Relaxed structures from a DFT study of N on Si's site next to Zn on Si's site in Si (Fd-3m)

They can include metastable forms, forms that only their symmetry keeps from distorting, and reference structures, such as a clean host or a free molecule. Many lattices were held, and may come from another functional. Learned potentials proposed many of the starting structures, and made any amorphous part.

A supercell with the defect (1 N, 214 Si and 1 Zn atoms, net moment 1 μB), relaxed in HSE06:
216
Lattice="16.3327 0 0 0 0 16.3327 0 -16.3327 0" pbc="T T T"
Si 0.702 -15.759 0.566
Si 0.651 -4.735 0.645
Si 14.389 -2.07 0.581
Si 3.442 -2.046 0.624
Si 11.584 -15.661 0.67
Si 6.141 -15.638 0.673
Si 3.401 -12.933 0.681
Si 8.855 -12.931 0.677
Si 14.303 -12.947 0.669
Si 0.68 -10.206 0.678
Si 6.124 -10.21 0.681
Si 11.571 -10.221 0.677
Si 3.396 -7.473 0.687
Si 8.858 -7.492 0.681
Si 14.27 -7.5 0.679
Si 6.141 -4.769 0.687
Si 11.57 -4.767 0.684
Si 8.852 -2.041 0.677
Si 15.666 -14.365 1.969
Si 4.764 -14.296 2.037
Si 10.217 -14.299 2.034
Si 2.04 -11.571 2.037
Si 7.487 -11.574 2.04
Si 12.94 -11.582 2.036
Si 10.213 -8.857 2.044
Si 4.759 -8.845 2.041
Si 15.652 -8.843 2.039
Si 2.016 -6.095 2.011
Si 7.498 -6.131 2.048
Si 12.926 -6.131 2.047
Si 4.754 -3.411 2.02
Si 10.213 -3.401 2.04
Si 15.634 -3.439 2.041
Si 2.054 -0.722 1.998
Si 7.484 -0.683 2.035
Si 12.996 -0.694 1.971
Si 3.398 -15.669 3.381
Si 8.851 -15.656 3.397
Si 14.303 -15.667 3.379
Si 0.68 -12.971 3.361
Si 6.123 -12.934 3.403
Si 11.572 -12.935 3.397
Si 3.399 -10.21 3.405
Si 8.845 -10.212 3.404
Si 14.296 -10.212 3.398
Si 0.687 -7.475 3.392
Si 6.125 -7.488 3.405
Si 11.569 -7.492 3.409
Si 3.396 -4.77 3.388
Si 8.858 -4.764 3.409
Si 14.272 -4.762 3.415
Si 0.681 -2.062 3.374
Si 6.123 -2.048 3.393
Si 11.607 -2.041 3.366
Si 12.938 -14.3 4.749
Si 15.659 -11.588 4.743
Si 10.224 -0.686 4.744
Si 15.663 -0.691 4.745
Si 2.04 -14.304 4.751
Si 7.485 -14.297 4.762
Si 4.761 -11.573 4.765
Si 10.209 -11.573 4.761
Si 12.937 -8.851 4.768
Si 2.037 -8.847 4.763
Si 7.485 -8.85 4.767
Si 4.759 -6.123 4.761
Si 10.213 -6.127 4.774
Si 15.652 -6.123 4.759
Si 2.041 -3.406 4.754
Si 7.489 -3.404 4.765
Si 12.922 -3.403 4.771
Si 4.757 -0.689 4.752
Si 0.68 -15.659 6.117
Si 6.117 -15.656 6.122
Si 11.572 -15.655 6.115
Si 3.399 -12.938 6.124
Si 8.845 -12.931 6.122
Si 14.293 -12.933 6.116
Si 0.68 -10.214 6.13
Si 6.122 -10.21 6.127
Si 11.568 -10.207 6.124
Si 3.4 -7.487 6.126
Si 8.845 -7.487 6.129
Si 14.296 -7.481 6.129
Si 0.68 -4.762 6.122
Si 6.124 -4.764 6.127
Si 11.571 -4.761 6.137
Si 3.397 -2.045 6.122
Si 8.853 -2.04 6.13
Si 14.297 -2.043 6.117
Si 4.756 -14.299 7.492
Si 10.205 -14.294 7.48
Si 15.654 -14.291 7.479
Si 2.037 -11.582 7.499
Si 7.484 -11.57 7.487
Si 12.934 -11.565 7.481
Si 4.761 -8.848 7.49
Si 10.209 -8.844 7.49
Si 15.658 -8.827 7.505
Si 2.04 -6.121 7.488
Si 7.487 -6.123 7.491
Si 12.94 -6.119 7.498
Si 4.758 -3.402 7.489
Si 10.221 -3.398 7.501
Si 15.655 -3.399 7.486
Si 2.038 -0.682 7.486
Si 7.463 -0.686 7.497
Si 12.934 -0.681 7.477
Si 8.836 -15.654 8.843
Si 14.284 -15.643 8.833
Si 6.119 -12.931 8.847
Si 11.564 -12.923 8.84
Si 8.845 -10.205 8.848
Si 14.293 -10.199 8.849
Si 3.401 -4.764 8.85
Si 8.854 -4.76 8.848
Si 3.392 -15.661 8.861
Si 0.678 -12.952 8.868
Si 3.399 -10.207 8.855
Si 6.123 -7.486 8.851
Si 11.572 -7.481 8.852
Si 0.68 -7.444 8.887
Si 14.303 -4.753 8.864
Si 0.677 -2.037 8.852
Si 6.085 -2.04 8.883
Si 11.594 -2.037 8.865
Si 2.035 -14.327 10.244
Si 7.472 -14.296 10.212
Si 12.926 -14.282 10.198
Si 4.756 -11.575 10.216
Si 10.205 -11.563 10.21
Si 15.654 -11.562 10.207
Si 2.04 -8.835 10.22
Si 7.485 -8.845 10.213
Si 12.938 -8.832 10.217
Si 4.764 -6.12 10.214
Si 10.216 -6.117 10.216
Si 2.043 -3.4 10.211
Si 7.492 -3.397 10.202
Si 12.966 -3.394 10.243
Si 10.206 -0.678 10.201
Si 15.639 -0.665 10.196
Si 15.666 -6.052 10.282
Si 4.695 -0.689 10.275
Si 0.654 -15.696 11.613
Si 6.106 -15.661 11.578
Si 11.556 -15.638 11.554
Si 3.393 -12.944 11.577
Si 8.836 -12.926 11.57
Si 14.284 -12.916 11.559
Si 0.68 -10.201 11.575
Si 6.117 -10.205 11.573
Si 11.571 -10.198 11.572
Si 3.398 -7.465 11.586
Si 8.85 -7.48 11.572
Si 14.303 -7.463 11.583
Si 6.139 -4.757 11.557
Si 11.584 -4.754 11.577
Si 8.851 -2.038 11.566
Si 14.331 -2.009 11.611
Si 0.702 -4.649 11.675
Si 3.301 -2.062 11.671
Si 4.695 -14.358 12.938
Si 10.206 -14.284 12.927
Si 15.639 -14.279 12.914
Si 2.038 -11.57 12.932
Si 7.463 -11.581 12.935
Si 12.934 -11.561 12.93
Si 4.757 -8.836 12.939
Si 10.223 -8.827 12.935
Si 15.662 -8.83 12.94
Si 7.484 -6.118 12.933
Si 12.996 -6.055 12.943
Si 4.781 -3.403 12.923
Si 10.211 -3.398 12.929
Si 7.492 -0.677 12.927
Si 12.913 -0.663 12.912
Si 2.051 -6.083 12.971
Si 15.82 -3.118 13.11
Si 1.759 -0.86 13.11
N 0.498 -1.859 14.112
Si 3.302 -15.753 14.312
Si 14.331 -15.694 14.258
Si 8.851 -15.649 14.288
Si 6.086 -12.966 14.289
Si 0.677 -12.935 14.287
Si 11.594 -12.948 14.286
Si 3.397 -10.206 14.294
Si 8.853 -10.213 14.29
Si 14.296 -10.202 14.292
Si 0.679 -7.459 14.311
Si 6.123 -7.477 14.298
Si 11.607 -7.45 14.291
Si 8.852 -4.76 14.291
Si 3.443 -4.714 14.295
Si 14.388 -4.665 14.319
Si 6.136 -2.035 14.286
Si 11.573 -2.037 14.287
Si 15.82 -0.859 15.368
Zn 1.838 -3.265 15.515
Si 2.043 -14.294 15.649
Si 7.493 -14.285 15.647
Si 12.966 -14.326 15.644
Si 10.221 -11.584 15.648
Si 15.655 -11.57 15.649
Si 10.211 -0.68 15.648
Si 4.759 -11.573 15.651
Si 12.921 -8.855 15.652
Si 2.041 -8.838 15.655
Si 7.489 -8.848 15.654
Si 4.755 -6.105 15.663
Si 10.213 -6.123 15.65
Si 15.631 -6.128 15.687
Si 7.489 -3.402 15.651
Si 12.928 -3.404 15.653
Si 4.782 -0.671 15.654
